Relaxed crystal structures

KTaO3 (Pm-3m), relaxed in HSEsol:
{"group": "Pm-3m", "cell": {"a": 3.961}, "sites": [["K", "1a", 0, 0, 0], ["Ta", "1b", 0.5, 0.5, 0.5], ["O", "3c", 0, 0.5, 0.5]]}
